Relaxed structures: Fm-3m NaCl(110) on Pnnm CaBr2(010)

4 cells of NaCl(110) on 3 of CaBr2(010), with [1-10] along [101]; the film is strained by +2.9% and −4.4% in the plane and +0.7% along its normal. The learned potential PET-MAD placed the film on the substrate, for up to three pairs of terminations. DFT then relaxed up to 6 Å on each side of the interface, with the rest of the substrate held and the rest of the film rigid, and the same atoms of each slab alone.

The interface (36 Br, 18 Ca, 40 Cl and 40 Na atoms), relaxed in r2SCAN+rVV10:
134
Lattice="4.3331 6.5956 0 -8.6662 6.5956 0 0 0 53.76" pbc="T T F"
Br -4.327 4.556 7.215
Br 0.006 4.556 7.215
Br -4.327 11.151 7.215
Ca -2.162 3.348 8.526
Ca 2.171 3.348 8.526
Ca -2.162 9.943 8.526
Br 0.004 1.597 9.489
Br -4.329 8.193 9.489
Br 0.004 8.193 9.489
Br -6.498 4.977 10.855
Br -2.165 4.977 10.855
Br 2.168 4.977 10.855
Ca -4.332 6.592 11.882
Ca 0.002 6.592 11.882
Ca -4.332 13.187 11.882
Br -6.5 8.081 13.074
Br -2.167 8.081 13.074
Br 2.167 8.081 13.074
Br -4.333 4.783 14.123
Br 0 4.783 14.123
Br -4.333 11.379 14.123
Ca -2.167 3.298 15.323
Ca 2.167 3.298 15.323
Ca -2.167 9.893 15.323
Br 0 1.812 16.522
Br -4.333 8.408 16.522
Br 0 8.408 16.522
Br -6.5 5.11 17.571
Br -2.167 5.11 17.571
Br 2.167 5.11 17.571
Ca 0 0 18.771
Ca -4.333 6.596 18.771
Ca 0 6.596 18.771
Br -6.5 8.081 19.97
Br -2.167 8.081 19.97
Br 2.167 8.081 19.97
Br -4.333 4.783 21.019
Br 0 4.783 21.019
Br -4.333 11.379 21.019
Ca -2.088 3.268 22.238
Ca -2.192 9.899 22.164
Ca 2.141 3.309 22.365
Br -4.277 8.226 23.109
Br -0.049 1.858 23.462
Br -6.843 5.582 23.864
Br -0.026 9.038 23.979
Br -1.557 5.312 24.352
Ca -4.232 5.937 24.807
Br 2.447 4.498 25.015
Ca -0.499 7.127 26.35
Ca -4.011 12.405 26.287
Br -3.251 8.019 26.606
Br 2.518 7.733 26.714
Br -5.538 4.625 26.957
Cl -1.656 5.127 28.177
Na -0.271 2.868 28.487
Cl -6.87 7.749 28.491
Na -4.381 6.391 28.732
Cl -4.609 11.232 28.713
Cl -0.154 8.11 28.901
Na -2.402 9.621 28.898
Na 1.949 6.31 29.047
Na -5.709 9.453 30.555
Cl 0.885 4.573 30.743
Na -7.744 6.281 30.651
Na -1.231 6.303 30.665
Cl -1.231 1.404 30.769
Na -3.389 3.031 30.798
Cl -5.518 4.689 30.756
Cl -3.447 7.936 30.753
Cl -4.507 11.215 32.648
Na -0.148 2.989 32.739
Cl -2.312 4.668 32.681
Na -4.501 6.302 32.741
Na 2.011 6.27 32.715
Cl -6.67 7.922 32.683
Cl -0.162 7.933 32.709
Na -2.331 9.602 32.707
Cl -1.243 1.341 34.686
Na -3.409 2.989 34.686
Cl -5.576 4.638 34.686
Cl 0.924 4.638 34.686
Na -7.743 6.287 34.686
Na -1.243 6.287 34.686
Cl -3.409 7.936 34.686
Na -5.576 9.585 34.686
Na -0.16 2.989 36.661
Cl -2.326 4.638 36.661
Na -4.493 6.287 36.661
Na 2.007 6.287 36.661
Cl -6.659 7.936 36.661
Cl -0.16 7.936 36.661
Na -2.326 9.585 36.661
Cl -4.493 11.234 36.661
Cl -1.243 1.341 38.637
Na -3.409 2.989 38.637
Cl -5.576 4.638 38.637
Cl 0.924 4.638 38.637
Na -7.743 6.287 38.637
Na -1.243 6.287 38.637
Cl -3.409 7.936 38.637
Na -5.576 9.585 38.637
Na -0.16 2.989 40.612
Cl -2.326 4.638 40.612
Na -4.493 6.287 40.612
Na 2.007 6.287 40.612
Cl -6.659 7.936 40.612
Cl -0.16 7.936 40.612
Na -2.326 9.585 40.612
Cl -4.493 11.234 40.612
Cl -1.241 1.341 42.604
Na -3.408 2.989 42.553
Cl -5.574 4.639 42.604
Cl 0.926 4.639 42.604
Na -7.742 6.286 42.553
Na -1.242 6.286 42.553
Cl -3.407 7.936 42.604
Na -5.575 9.584 42.553
Cl -2.323 4.638 44.532
Cl -6.656 7.936 44.532
Cl -0.156 7.936 44.532
Cl -4.489 11.234 44.532
Na -0.154 2.992 44.64
Na -4.487 6.29 44.64
Na 2.012 6.29 44.64
Na -2.321 9.588 44.64
Na -3.408 2.987 46.356
Na -7.741 6.285 46.356
Na -1.242 6.285 46.356
Na -5.575 9.583 46.356
Cl -1.236 1.341 46.565
Cl -5.569 4.639 46.565
Cl 0.931 4.639 46.565
Cl -3.402 7.937 46.565

The strained slab of Fm-3m NaCl(110) alone (40 Cl and 40 Na atoms), relaxed in r2SCAN+rVV10:
80
Lattice="4.3331 6.5956 0 -8.6662 6.5956 0 0 0 32" pbc="T T F"
Cl -2.312 4.62 7.083
Cl -6.641 7.921 7.08
Cl -0.147 7.924 7.089
Cl -4.479 11.223 7.082
Na -0.146 2.974 7.288
Na -4.478 6.272 7.29
Na 2.014 6.278 7.288
Na -2.321 9.574 7.288
Na -3.402 2.973 9.002
Na -7.729 6.277 9.005
Na -1.231 6.269 9.013
Na -5.562 9.57 9.007
Cl -1.231 1.329 9.115
Cl -5.564 4.628 9.115
Cl 0.939 4.625 9.114
Cl -3.396 7.923 9.119
Cl -2.315 4.623 11.048
Cl -4.48 11.218 11.05
Na -0.147 2.975 11.1
Na -4.478 6.274 11.098
Na 2.02 6.274 11.099
Cl -6.647 7.922 11.051
Cl -0.147 7.922 11.052
Na -2.312 9.57 11.1
Cl -1.231 1.326 13.04
Na -3.397 2.975 13.04
Cl -5.564 4.624 13.04
Cl 0.936 4.624 13.04
Na -7.731 6.273 13.04
Na -1.231 6.272 13.04
Cl -3.397 7.921 13.04
Na -5.564 9.57 13.04
Na -0.148 2.975 15.016
Cl -2.314 4.624 15.016
Na -4.481 6.272 15.016
Na 2.019 6.272 15.016
Cl -6.647 7.921 15.016
Cl -0.148 7.921 15.016
Na -2.314 9.57 15.016
Cl -4.481 11.219 15.016
Cl -1.231 1.326 16.991
Na -3.397 2.975 16.991
Cl -5.564 4.624 16.991
Cl 0.936 4.624 16.991
Na -7.731 6.273 16.991
Na -1.231 6.272 16.991
Cl -3.397 7.921 16.991
Na -5.564 9.57 16.991
Na -0.148 2.975 18.967
Cl -2.314 4.624 18.967
Na -4.481 6.272 18.967
Na 2.019 6.272 18.967
Cl -6.647 7.921 18.967
Cl -0.148 7.921 18.967
Na -2.314 9.57 18.967
Cl -4.481 11.219 18.967
Na -3.396 2.974 20.907
Na -7.73 6.272 20.907
Na -1.23 6.272 20.907
Na -5.563 9.569 20.907
Cl -1.229 1.326 20.959
Cl -5.562 4.624 20.959
Cl 0.938 4.624 20.959
Cl -3.395 7.922 20.959
Cl -2.311 4.623 22.886
Cl -6.644 7.921 22.886
Cl -0.144 7.921 22.886
Cl -4.477 11.219 22.886
Na -0.142 2.978 22.995
Na -4.475 6.276 22.995
Na 2.024 6.275 22.995
Na -2.309 9.573 22.995
Na -3.396 2.973 24.711
Na -7.729 6.27 24.711
Na -1.23 6.27 24.711
Na -5.563 9.568 24.711
Cl -1.224 1.327 24.919
Cl -5.557 4.624 24.919
Cl 0.943 4.624 24.919
Cl -3.39 7.922 24.919
